Relaxed structures: P3221 SiO2(10-11) on Fm-3m CsF(110)

3 cells of SiO2(10-11) on 4 of CsF(110), with [2-1-1-3] along [1-1-2]; the film is strained by +0.4% and −0.3% in the plane and +0.1% along its normal. The learned potential PET-MAD placed the film on the substrate, for up to three pairs of terminations. DFT then relaxed up to 6 Å on each side of the interface, with the rest of the substrate held and the rest of the film rigid, and the same atoms of each slab alone.

The interface (36 Cs, 36 F, 108 O and 54 Si atoms), relaxed in r2SCAN+rVV10:
234
Lattice="4.2077 5.9507 0 -12.6233 5.9507 0 0 0 51.2" pbc="T T F"
Cs -0.002 0.001 6.516
Cs -8.417 5.952 6.516
Cs -4.209 5.952 6.516
Cs -0.001 5.952 6.516
F -4.196 2.971 6.715
F 0.012 2.971 6.715
F -8.403 8.922 6.715
F -4.195 8.922 6.715
F -10.526 5.956 8.482
F -6.319 5.956 8.482
F -2.111 5.956 8.482
F 2.097 5.956 8.482
Cs -6.299 2.983 8.632
Cs -2.091 2.983 8.632
Cs -10.507 8.933 8.632
Cs -6.299 8.933 8.632
Cs -8.428 5.95 10.724
Cs -4.221 5.95 10.724
Cs -0.013 5.95 10.724
Cs 4.195 5.95 10.724
F -4.205 2.975 10.782
F 0.003 2.975 10.782
F -8.413 8.925 10.782
F -4.205 8.925 10.782
Cs -6.312 2.975 12.86
Cs -2.104 2.975 12.86
Cs 2.104 2.975 12.86
F -10.519 5.951 12.86
F -6.312 5.951 12.86
F -2.104 5.951 12.86
F 2.104 5.951 12.86
Cs -6.312 8.926 12.86
Cs 0 0 14.964
F -4.208 2.975 14.964
F 0 2.975 14.964
Cs -8.415 5.951 14.964
Cs -4.208 5.951 14.964
Cs 0 5.951 14.964
F -8.415 8.926 14.964
F -4.208 8.926 14.964
Cs -6.312 2.975 17.067
Cs -2.104 2.975 17.067
Cs 2.104 2.975 17.067
F -10.519 5.951 17.067
F -6.312 5.951 17.067
F -2.104 5.951 17.067
F 2.104 5.951 17.067
Cs -6.312 8.926 17.067
F -4.146 2.991 19.085
F -8.516 8.938 19.118
F -4.2 8.932 19.148
Cs -0.047 0.039 19.223
Cs -8.431 5.899 19.239
Cs 0.02 5.948 19.207
F -0.025 2.988 19.262
Cs -4.167 6.012 19.3
Cs -6.44 8.927 21.101
Cs -6.105 3.038 21.197
Cs -2.164 2.998 21.287
Cs 2.044 3.015 21.277
F -1.979 6 21.326
F -6.338 6.053 21.339
F -10.654 6 21.381
F 2.095 5.961 21.48
F -4.186 9.344 22.446
F -0.077 2.854 23.062
Cs -8.512 5.879 23.4
Cs 0.046 0.12 23.66
Cs -0.227 5.607 23.662
Cs -4.349 7.323 24.239
F -4.527 4.005 25.024
F -7.379 8.183 25.166
O -4.942 10.015 25.64
O -2.098 5.986 25.752
O 1.02 1.472 25.939
O 0.895 4.218 26.274
Si -4.657 3.396 26.491
O -1.818 8.532 26.531
O -8.767 6.572 26.553
Si -7.447 7.453 26.592
O -3.393 2.391 26.689
O -6.099 6.57 26.687
Si 0.521 2.66 26.756
O -9.066 10.385 26.798
Si -9.199 4.999 26.878
Si -2.17 6.972 26.951
Si 2.048 4.657 27.32
O -0.924 2.57 27.465
O -4.63 4.59 27.573
O -10.71 5.124 27.566
O -3.678 7.085 27.62
O -7.459 8.581 27.743
Si -2.347 1.881 27.807
Si -4.972 6.158 27.797
O 1.925 6.183 27.811
Si -7.775 10.165 27.813
O 1.613 3.157 28.247
O -8.194 4.682 28.151
O -1.146 6.704 28.222
O -2.768 2.37 29.28
O -5.592 6.414 29.267
O -8.436 10.541 29.252
Si -8.211 4.098 29.634
O -2.436 5.012 29.733
Si -1.203 6.064 29.683
Si -10.918 8.219 29.705
O 0.453 1.237 29.765
O -5.274 9.049 29.779
O -6.833 3.311 29.92
O 0.204 5.289 29.931
O -9.556 7.399 29.859
Si -2.873 3.588 30.347
Si -5.672 7.605 30.361
Si -8.449 11.701 30.381
O -8.35 5.264 30.766
O 1.659 3.367 30.869
O -4.396 3.648 30.86
O 2.636 5.847 30.889
O -1.336 7.182 30.85
O -7.185 7.676 30.914
Si -5.78 2.823 31.031
Si -8.554 6.836 31.023
Si 1.299 4.932 31.053
O -1.85 3.309 31.57
O -4.655 7.276 31.57
O -7.46 11.243 31.57
O -6.329 3.111 32.521
O 0.685 5.094 32.521
O -9.134 7.078 32.521
Si -1.847 2.646 33.038
Si -4.652 6.613 33.038
Si -7.457 10.58 33.038
O -3.145 1.693 33.169
O -0.488 1.802 33.231
O -5.95 5.66 33.169
O -3.293 5.77 33.231
O -8.756 9.627 33.169
O -6.098 9.737 33.231
Si -6.397 4.207 33.706
Si 0.616 6.191 33.706
Si -9.202 8.175 33.706
O -1.893 3.784 34.185
O -7.915 4.274 34.243
O -11.711 5.767 34.185
O -0.903 6.257 34.243
O -4.698 7.751 34.185
O -10.721 8.241 34.243
Si 0.572 1.38 34.376
Si -2.233 5.347 34.376
Si -5.038 9.314 34.376
O -5.388 3.782 34.895
O 1.624 5.765 34.895
O -8.194 7.749 34.895
O -0.049 1.6 35.846
O -2.854 5.567 35.846
O -5.66 9.534 35.846
Si -5.386 3.119 36.363
Si 1.627 5.103 36.363
Si -8.191 7.086 36.363
O 0.329 4.149 36.494
O -9.489 6.133 36.494
O -2.476 8.116 36.494
O -4.027 2.275 36.556
O 2.986 4.259 36.556
O -6.832 6.243 36.556
Si -0.118 2.697 37.031
Si -2.923 6.664 37.031
Si -5.728 10.631 37.031
O -5.432 4.256 37.511
O 1.581 6.24 37.511
O -8.237 8.224 37.511
O -1.636 2.763 37.568
O -4.441 6.73 37.568
O -7.247 10.697 37.568
Si -2.967 1.853 37.701
Si -5.772 5.82 37.701
Si -8.577 9.787 37.701
O 0.891 2.271 38.22
O -8.927 4.255 38.22
O -1.914 6.238 38.22
O -3.588 2.073 39.171
O -6.393 6.04 39.171
O -9.198 10.007 39.171
Si 0.893 1.609 39.689
Si -1.912 5.576 39.689
Si -4.717 9.543 39.689
O -0.405 0.655 39.819
O -3.21 4.622 39.819
O -0.491 4.823 39.83
O -10.309 6.807 39.83
O -6.015 8.589 39.819
O -3.296 8.79 39.83
Si -3.56 3.126 40.391
Si 3.453 5.109 40.391
Si -6.365 7.093 40.391
O 0.809 2.792 40.811
O -9.009 4.775 40.811
O -1.996 6.759 40.811
O -5.066 3.152 41.027
Si 0.513 4.366 41.01
O 1.947 5.135 41.027
Si -9.305 6.349 41.01
O -7.871 7.119 41.027
Si -2.292 8.333 41.01
O -2.377 2.652 41.406
O -5.182 6.619 41.406
O -7.987 10.586 41.406
O -0.315 4.762 42.398
O -10.133 6.746 42.398
O -3.12 8.729 42.398
O -0.422 1.353 42.828
O -3.227 5.32 42.828
O -6.032 9.287 42.828
Si -1.939 2.007 42.856
Si -4.744 5.974 42.856
Si -7.549 9.941 42.856
O -5.91 4.971 43.267
O 1.102 6.954 43.267
O -8.716 8.938 43.267
Si -1.788 4.81 43.387
Si -11.607 6.794 43.387
Si -4.594 8.777 43.387
O -1.915 3.28 43.853
O -4.72 7.248 43.853
O -7.526 11.215 43.853
Si -6.439 3.643 44.02
Si 0.574 5.627 44.02
Si -9.244 7.61 44.02
O -1.025 5.765 44.429
O -10.843 7.748 44.429
O -3.83 9.732 44.429
O -5.44 2.695 44.658
O 1.573 4.679 44.658
O -8.245 6.662 44.658

The strained slab of P3221 SiO2(10-11) alone (108 O and 54 Si atoms), relaxed in r2SCAN+rVV10:
162
Lattice="4.2077 5.9507 0 -12.6233 5.9507 0 0 0 33.6" pbc="T T F"
O -1.129 3.001 6.843
Si -0.753 3.499 8.225
O -1.836 7.582 8.335
O 0.742 4.166 8.532
O -9.035 5.824 8.462
O -4.265 8.998 8.653
O -1.681 4.81 8.815
Si -5.142 10.21 8.905
O -3.543 1.92 9.145
O -6.447 5.93 9.132
Si -2.302 6.205 9.08
O -9.251 9.886 9.055
O -6.679 10.101 9.327
O -3.852 6.079 9.403
Si -0.841 8.24 9.43
O -0.961 2.382 9.498
Si 1.891 4.335 9.593
Si -7.948 6.308 9.559
Si -2.216 1.569 10.035
O -5.185 3.799 9.989
Si -5.191 5.458 10.015
Si -8.008 9.483 9.983
O 2.067 5.891 10.137
O -7.961 7.834 10.074
O -1.441 6.89 10.532
O -8.427 5.055 10.643
O 1.623 3.212 10.775
O -2.623 2.18 11.525
O -5.386 6.117 11.503
O -8.154 10.172 11.462
O 0.357 0.975 11.848
O -5.263 8.851 11.842
O -2.466 4.903 11.863
Si 1.496 2.147 11.97
Si -8.353 4.076 11.977
Si -1.305 6.024 11.985
O -6.908 3.383 12.171
O 0.122 5.333 12.189
O -9.721 7.313 12.194
Si -2.838 3.437 12.502
Si -5.641 7.394 12.489
Si -8.431 11.413 12.476
O -7.194 7.365 12.945
O -4.397 3.481 12.962
O 2.644 5.402 12.972
O -1.547 7.146 13.109
Si -5.84 2.811 13.249
O -8.597 5.108 13.193
O 1.222 3.114 13.253
Si 1.199 4.734 13.267
Si -8.659 6.734 13.258
O -1.87 3.313 13.791
O -4.675 7.28 13.791
O -7.48 11.247 13.791
O -6.349 3.115 14.742
O 0.664 5.098 14.742
O -9.154 7.082 14.742
Si -1.867 2.65 15.26
Si -4.673 6.617 15.26
Si -7.478 10.584 15.26
O -3.166 1.696 15.39
O -5.971 5.663 15.39
O -8.776 9.631 15.39
O -0.509 1.806 15.452
O -3.314 5.773 15.452
O -6.119 9.741 15.452
Si -6.418 4.211 15.928
Si 0.595 6.195 15.928
Si -9.223 8.178 15.928
O -1.914 3.787 16.407
O -11.732 5.771 16.407
O -4.719 7.754 16.407
O -7.936 4.278 16.465
O -0.923 6.261 16.465
O -10.741 8.245 16.465
Si 0.551 1.383 16.598
Si -2.254 5.351 16.598
Si -5.059 9.318 16.598
O -5.409 3.786 17.117
O 1.604 5.769 17.117
O -8.214 7.753 17.117
O -0.07 1.604 18.068
O -2.875 5.571 18.068
O -5.68 9.538 18.068
Si -5.406 3.123 18.585
Si 1.607 5.106 18.585
Si -8.211 7.09 18.585
O 0.308 4.153 18.716
O -9.51 6.136 18.716
O -2.497 8.12 18.716
O -4.047 2.279 18.778
O 2.965 4.263 18.778
O -6.853 6.246 18.778
Si -0.138 2.701 19.253
Si -2.944 6.668 19.253
Si -5.749 10.635 19.253
O -5.453 4.26 19.732
O 1.56 6.244 19.732
O -8.258 8.227 19.732
O -1.657 2.767 19.79
O -4.462 6.734 19.79
O -7.267 10.701 19.79
Si -2.988 1.856 19.923
Si -5.793 5.824 19.923
Si -8.598 9.791 19.923
O 0.87 2.275 20.442
O -8.948 4.259 20.442
O -1.935 6.242 20.442
O -3.609 2.077 21.393
O -6.414 6.044 21.393
O -9.219 10.011 21.393
Si 0.873 1.612 21.91
Si -1.932 5.58 21.91
Si -4.737 9.547 21.91
O -0.425 0.659 22.041
O -3.231 4.626 22.041
O -6.036 8.593 22.041
O -0.511 4.827 22.052
O -10.329 6.81 22.052
O -3.316 8.794 22.052
Si -3.581 3.13 22.613
Si 3.432 5.113 22.613
Si -6.386 7.097 22.613
O 0.789 2.795 23.033
O -9.029 4.779 23.033
O -2.017 6.762 23.033
O -5.087 3.155 23.248
Si 0.492 4.37 23.232
O 1.926 5.139 23.248
Si -9.326 6.353 23.232
O -7.892 7.122 23.248
Si -2.313 8.337 23.232
O -2.397 2.656 23.627
O -5.202 6.623 23.627
O -8.008 10.59 23.627
O -0.336 4.766 24.62
O -10.154 6.75 24.62
O -3.141 8.733 24.62
O -0.442 1.357 25.05
O -3.248 5.324 25.05
O -6.053 9.291 25.05
Si -1.959 2.011 25.077
Si -4.764 5.978 25.077
Si -7.57 9.945 25.077
O -5.931 4.974 25.489
O 1.082 6.958 25.489
O -8.736 8.942 25.489
Si -1.809 4.814 25.608
Si -11.627 6.798 25.608
Si -4.614 8.781 25.608
O -1.936 3.284 26.074
O -4.741 7.251 26.074
O -7.546 11.219 26.074
Si -6.46 3.647 26.242
Si 0.553 5.63 26.242
Si -9.265 7.614 26.242
O -1.045 5.768 26.651
O -10.864 7.752 26.651
O -3.851 9.736 26.651
O -5.461 2.699 26.88
O 1.552 4.683 26.88
O -8.266 6.666 26.88

The interface (36 Cs, 36 F, 108 O and 54 Si atoms), relaxed in r2SCAN+rVV10:
234
Lattice="4.2077 5.9507 0 -12.6233 5.9507 0 0 0 53.76" pbc="T T F"
Cs -0.002 0.001 6.593
Cs -8.417 5.952 6.593
Cs -4.209 5.952 6.593
Cs -0.001 5.952 6.593
F -4.196 2.971 6.792
F 0.012 2.971 6.792
F -8.403 8.922 6.792
F -4.195 8.922 6.792
F -10.526 5.956 8.559
F -6.319 5.956 8.559
F -2.111 5.956 8.559
F 2.097 5.956 8.559
Cs -6.299 2.983 8.71
Cs -2.091 2.983 8.71
Cs -10.507 8.933 8.71
Cs -6.299 8.933 8.71
Cs -8.428 5.95 10.801
Cs -4.221 5.95 10.801
Cs -0.013 5.95 10.801
Cs 4.195 5.95 10.801
F -4.205 2.975 10.859
F 0.003 2.975 10.859
F -8.413 8.925 10.859
F -4.205 8.925 10.859
Cs -6.312 2.975 12.937
Cs -2.104 2.975 12.937
Cs 2.104 2.975 12.937
F -10.519 5.951 12.937
F -6.312 5.951 12.937
F -2.104 5.951 12.937
F 2.104 5.951 12.937
Cs -6.312 8.926 12.937
Cs 0 0 15.041
F -4.208 2.975 15.041
F 0 2.975 15.041
Cs -8.415 5.951 15.041
Cs -4.208 5.951 15.041
Cs 0 5.951 15.041
F -8.415 8.926 15.041
F -4.208 8.926 15.041
Cs -6.312 2.975 17.145
Cs -2.104 2.975 17.145
Cs 2.104 2.975 17.145
F -10.519 5.951 17.145
F -6.312 5.951 17.145
F -2.104 5.951 17.145
F 2.104 5.951 17.145
Cs -6.312 8.926 17.145
F -4.164 2.978 19.236
F -0.005 2.972 19.197
F -8.448 8.938 19.232
F -4.209 8.952 19.156
Cs -4.191 5.934 19.286
Cs 4.193 5.934 19.325
Cs -8.453 5.989 19.325
Cs 0.035 5.967 19.328
Cs -6.344 3.012 21.294
Cs -6.256 8.916 21.313
Cs 1.994 2.904 21.411
F -6.325 5.963 21.442
Cs -1.992 3.053 21.454
F -2.096 6.025 21.459
F 2.157 5.973 21.529
F -10.572 5.893 21.629
F -8.402 8.671 23.109
F -4.243 3.224 23.153
F -4.187 8.946 23.337
F 0.062 3.476 23.417
Cs -4.247 6.033 23.496
Cs 0.037 6.317 23.535
Cs -8.29 5.885 23.574
Cs -8.516 11.422 23.624
O -5.806 5.735 26.262
O 1.115 7.356 26.278
O -8.457 9.933 26.325
Si -5.286 5.393 27.644
Si -2.463 1.345 27.653
Si -8.056 9.391 27.679
O -3.965 4.436 27.881
O 3.075 6.364 27.937
O -6.781 8.373 27.904
O -2.035 2.713 28.537
O -9.298 8.56 28.549
O -6.444 4.626 28.665
O -4.907 6.635 28.719
O 0.645 6.686 28.846
Si -2.826 4.04 28.889
O -7.726 10.536 28.881
Si 4.142 5.978 29.02
Si -5.678 8 28.959
O -1.686 5.248 29.058
O -4.521 9.187 29.113
O -11.53 7.161 29.163
Si -7.202 3.517 29.404
Si -0.171 5.517 29.419
Si -9.999 7.475 29.377
O 0.699 4.208 29.813
O -9.079 6.216 29.822
O -2.095 8.191 29.84
O -3.46 3.922 30.433
O 3.407 5.959 30.508
O -6.365 7.948 30.475
Si 0.868 3.359 31.16
O -7.56 4.335 31.167
Si -8.95 5.35 31.166
O -0.571 6.299 31.189
Si -1.974 7.297 31.167
O -10.342 8.329 31.156
O -0.43 2.487 31.438
O -3.265 6.404 31.378
O -6.037 10.426 31.436
Si -3.665 4.872 31.694
Si -6.49 8.907 31.736
Si -0.898 0.978 31.757
O -5.207 4.908 32.219
O 1.773 7.004 32.297
O -8.023 8.974 32.284
O 1.016 4.453 32.353
O -8.808 6.438 32.362
O -1.864 8.361 32.389
Si -6.476 3.975 32.468
Si 0.545 5.996 32.471
Si -9.265 7.987 32.467
O 0.095 0.474 32.929
O -2.71 4.441 32.929
O -5.515 8.408 32.929
O -7.189 4.243 33.88
O -0.176 6.227 33.88
O -9.994 8.21 33.88
Si -2.707 3.779 34.397
Si -5.512 7.746 34.397
Si -8.317 11.713 34.397
O -4.005 2.825 34.528
O 3.007 4.809 34.528
O -6.811 6.792 34.528
O -1.348 2.935 34.59
O -4.154 6.902 34.59
O -6.959 10.869 34.59
Si -7.257 5.34 35.065
Si -0.244 7.323 35.065
Si -10.062 9.307 35.065
O 0.052 0.949 35.544
O -2.753 4.916 35.544
O -5.558 8.883 35.544
O 1.042 3.423 35.602
O -8.776 5.406 35.602
O -1.763 7.39 35.602
Si -0.288 2.512 35.735
Si -3.093 6.479 35.735
Si -5.899 10.446 35.735
O -6.249 4.914 36.254
O 0.764 6.898 36.254
O -9.054 8.881 36.254
O -0.909 2.733 37.205
O -3.715 6.7 37.205
O -6.52 10.667 37.205
Si -6.246 4.252 37.722
Si 0.767 6.235 37.722
Si -9.051 8.219 37.722
O -4.887 3.408 37.915
O -0.531 5.282 37.853
O 2.126 5.391 37.915
O -10.35 7.265 37.853
O -7.692 7.375 37.915
O -3.337 9.249 37.853
Si -0.978 3.829 38.39
Si -10.796 5.813 38.39
Si -3.783 7.796 38.39
O -2.496 3.896 38.927
O -6.292 5.389 38.87
O -12.315 5.879 38.927
O 0.721 7.373 38.87
O -5.302 7.863 38.927
O -9.097 9.356 38.87
Si -3.827 2.985 39.06
Si 3.186 4.969 39.06
Si -6.632 6.952 39.06
O 0.031 3.404 39.579
O -9.788 5.387 39.579
O -2.775 7.371 39.579
O -4.448 3.206 40.53
O 2.565 5.189 40.53
O -7.253 7.173 40.53
Si 0.033 2.741 41.048
Si -9.785 4.725 41.048
Si -2.772 6.708 41.048
O -1.265 1.787 41.178
O -4.07 5.755 41.178
O -1.421 5.833 41.225
O -11.239 7.817 41.225
O -6.875 9.722 41.178
O -4.226 9.8 41.225
Si -4.502 4.297 41.715
Si 2.511 6.28 41.715
Si -7.307 8.264 41.715
O -6.038 4.375 42.225
O 0.975 6.359 42.225
O -8.843 8.342 42.225
Si -7.344 3.464 42.34
O 0.047 3.865 42.257
Si -0.331 5.448 42.34
O -9.771 5.848 42.257
Si -10.15 7.431 42.34
O -2.758 7.832 42.257
O -3.511 3.818 42.874
O 3.502 5.801 42.874
O -6.316 7.785 42.874
O -1.004 5.73 43.81
O -10.822 7.713 43.81
O -3.809 9.697 43.81
O -2.129 2.289 44.432
Si -3.418 3.232 44.382
Si 3.594 5.215 44.382
O -4.934 6.256 44.432
Si -6.224 7.199 44.382
O -7.739 10.223 44.432
O -4.82 2.334 44.587
O 2.192 4.318 44.587
O -7.626 6.301 44.587
Si 1.329 3.022 44.65
Si -8.489 5.005 44.65
Si -1.476 6.989 44.65
O -0.622 0.441 45.441
O -3.427 4.408 45.441
O -6.232 8.375 45.441
O 0.118 2.917 45.602
O -9.701 4.901 45.602
O -2.688 6.884 45.602
Si -1.277 1.894 45.823
Si -4.082 5.861 45.823
Si -6.887 9.828 45.823
O -2.042 2.114 47.122
O -4.847 6.081 47.122
O -7.652 10.048 47.122

The strained slab of P3221 SiO2(10-11) alone (108 O and 54 Si atoms), relaxed in r2SCAN+rVV10:
162
Lattice="4.2077 5.9507 0 -12.6233 5.9507 0 0 0 34.56" pbc="T T F"
O -3.138 1.731 6.937
O -5.899 5.75 6.921
O -8.683 9.725 6.904
Si -5.243 5.443 8.245
Si -8.047 9.408 8.236
Si -2.446 1.469 8.253
O -3.919 4.484 8.465
O 3.086 6.458 8.472
O -6.73 8.443 8.47
O -1.987 2.756 9.254
O -4.812 6.708 9.289
O -7.621 10.666 9.291
O -6.344 4.7 9.383
O 0.687 6.707 9.436
O -9.162 8.663 9.359
Si -0.021 0.106 9.512
Si -2.809 4.089 9.498
Si -5.628 8.048 9.512
O -1.673 5.302 9.678
O -11.501 7.264 9.688
O -4.486 9.256 9.688
Si -9.966 7.503 9.949
Si -7.159 3.542 9.961
Si -0.142 5.538 9.975
O 0.713 4.233 10.411
O -9.099 6.214 10.406
O -2.089 8.2 10.414
O -3.493 3.993 11.026
O 3.497 5.974 11.036
O -6.321 7.967 11.035
Si 0.859 3.361 11.743
Si -8.959 5.349 11.744
Si -1.952 7.327 11.747
O -7.57 4.356 11.783
O -0.564 6.332 11.788
O -10.371 8.328 11.781
O -0.443 2.496 12.008
O -3.253 6.462 12.008
O -6.052 10.436 12.013
Si -0.873 0.97 12.295
Si -3.674 4.932 12.289
Si -6.484 8.91 12.296
O -5.212 4.974 12.831
O 1.797 6.968 12.84
O -8.021 8.958 12.841
O 0.982 4.454 12.944
O -8.832 6.444 12.94
O -1.829 8.418 12.948
Si -6.472 4.02 13.041
Si 0.542 6.004 13.042
Si -9.276 7.994 13.039
O 0.098 0.496 13.506
O -2.707 4.463 13.506
O -5.512 8.431 13.506
O -7.186 4.265 14.457
O -0.173 6.249 14.457
O -9.991 8.232 14.457
Si -2.704 3.801 14.974
Si -5.51 7.768 14.974
Si -8.315 11.735 14.974
O -4.003 2.847 15.105
O 3.01 4.831 15.105
O -6.808 6.814 15.105
O -1.345 2.957 15.167
O -4.151 6.924 15.167
O -6.956 10.891 15.167
Si -7.254 5.362 15.642
Si -0.241 7.346 15.642
Si -10.06 9.329 15.642
O 0.055 0.971 16.122
O -2.75 4.938 16.122
O -5.556 8.905 16.122
O 1.045 3.445 16.179
O -8.773 5.428 16.179
O -1.76 7.412 16.179
Si -0.285 2.534 16.312
Si -3.091 6.501 16.312
Si -5.896 10.468 16.312
O -6.246 4.936 16.831
O 0.767 6.92 16.831
O -9.051 8.903 16.831
O -0.907 2.755 17.782
O -3.712 6.722 17.782
O -6.517 10.689 17.782
Si -6.243 4.274 18.299
Si 0.77 6.257 18.299
Si -9.048 8.241 18.299
O -0.529 5.304 18.43
O -10.347 7.287 18.43
O -3.334 9.271 18.43
O -4.884 3.43 18.492
O 2.128 5.413 18.492
O -7.689 7.397 18.492
Si -0.975 3.851 18.968
Si -10.793 5.835 18.968
Si -3.78 7.819 18.968
O -6.289 5.411 19.447
O 0.723 7.395 19.447
O -9.095 9.378 19.447
O -2.494 3.918 19.504
O -12.312 5.901 19.504
O -5.299 7.885 19.504
Si -3.824 3.007 19.637
Si 3.189 4.991 19.637
Si -6.63 6.974 19.637
O 0.033 3.426 20.156
O -9.785 5.409 20.156
O -2.772 7.393 20.156
O -4.446 3.228 21.108
O 2.567 5.211 21.108
O -7.251 7.195 21.108
Si 0.036 2.763 21.625
Si -9.782 4.747 21.625
Si -2.769 6.73 21.625
O -1.262 1.81 21.756
O -4.067 5.777 21.756
O -1.418 5.855 21.803
O -11.236 7.839 21.803
O -6.873 9.744 21.756
O -4.223 9.822 21.803
Si -4.499 4.319 22.292
Si 2.514 6.303 22.292
Si -7.304 8.286 22.292
O 0.05 3.887 22.834
O -6.035 4.397 22.803
O -9.768 5.87 22.834
O 0.978 6.381 22.803
O -2.755 7.854 22.834
O -8.84 8.364 22.803
Si -7.342 3.486 22.917
Si -0.329 5.47 22.917
Si -10.147 7.454 22.917
O -3.508 3.84 23.451
O 3.505 5.823 23.451
O -6.313 7.807 23.451
O -1.001 5.752 24.388
O -10.819 7.736 24.388
O -3.806 9.719 24.388
O -2.126 2.311 25.009
Si -3.416 3.254 24.959
Si 3.597 5.237 24.959
O -4.931 6.278 25.009
Si -6.221 7.221 24.959
O -7.736 10.245 25.009
O -4.818 2.356 25.164
Si 1.332 3.044 25.228
O 2.195 4.34 25.164
Si -8.486 5.027 25.228
O -7.623 6.323 25.164
Si -1.473 7.011 25.228
O -0.619 0.463 26.018
O -3.424 4.43 26.018
O -6.229 8.397 26.018
O 0.12 2.939 26.179
O -9.698 4.923 26.179
O -2.685 6.906 26.179
Si -1.274 1.916 26.4
Si -4.079 5.883 26.4
Si -6.884 9.85 26.4
O -2.039 2.136 27.699
O -4.845 6.103 27.699
O -7.65 10.07 27.699
